Relaxed crystal structures

SiO2 (C2/m), relaxed in BEEF-vdW:
{"group": "C2/m", "cell": {"a": 10.362, "b": 18.023, "c": 8.814, "beta": 93.09}, "sites": [["Si", "8j", 0.027, 0.085, 0.322], ["Si", "8j", 0.5177, 0.0838, 0.1837], ["Si", "8j", 0.2654, 0.1688, 0.1961], ["Si", "8j", 0.7782, 0.1614, 0.1691], ["O", "4i", 0.0672, 0, 0.2791], ["O", "4i", 0.5383, 0, 0.2473], ["O", "8j", 0.3028, 0.2549, 0.2326], ["O", "8j", 0.1418, 0.1426, 0.2872], ["O", "8j", 0.8963, 0.1072, 0.2228], ["O", "8j", 0.6438, 0.1325, 0.2359], ["O", "8j", 0.3887, 0.1183, 0.2522], ["O", "4h", 0, 0.0904, 0.5], ["O", "4g", 0, 0.5833, 0], ["O", "8j", 0.2316, 0.1599, 0.0151]]}

SiO2 (I4/mmm), relaxed in r2SCAN:
{"group": "I4/mmm", "cell": {"a": 13.983, "c": 9.939}, "sites": [["Si", "32o", 0.1106, 0.2671, 0.1553], ["O", "16n", 0, 0.2448, 0.1862], ["O", "16m", 0.1715, 0.1715, 0.1862], ["O", "16l", 0.1241, 0.2985, 0], ["O", "16k", 0.1467, 0.6467, 0.25]]}

SiO2 (Im-3m), relaxed in BEEF-vdW:
{"group": "Im-3m", "cell": {"a": 14.998}, "sites": [["Si", "48i", 0.25, 0.1033, 0.3967], ["O", "48j", 0, 0.221, 0.3809], ["O", "48k", 0.1654, 0.1654, 0.371]]}
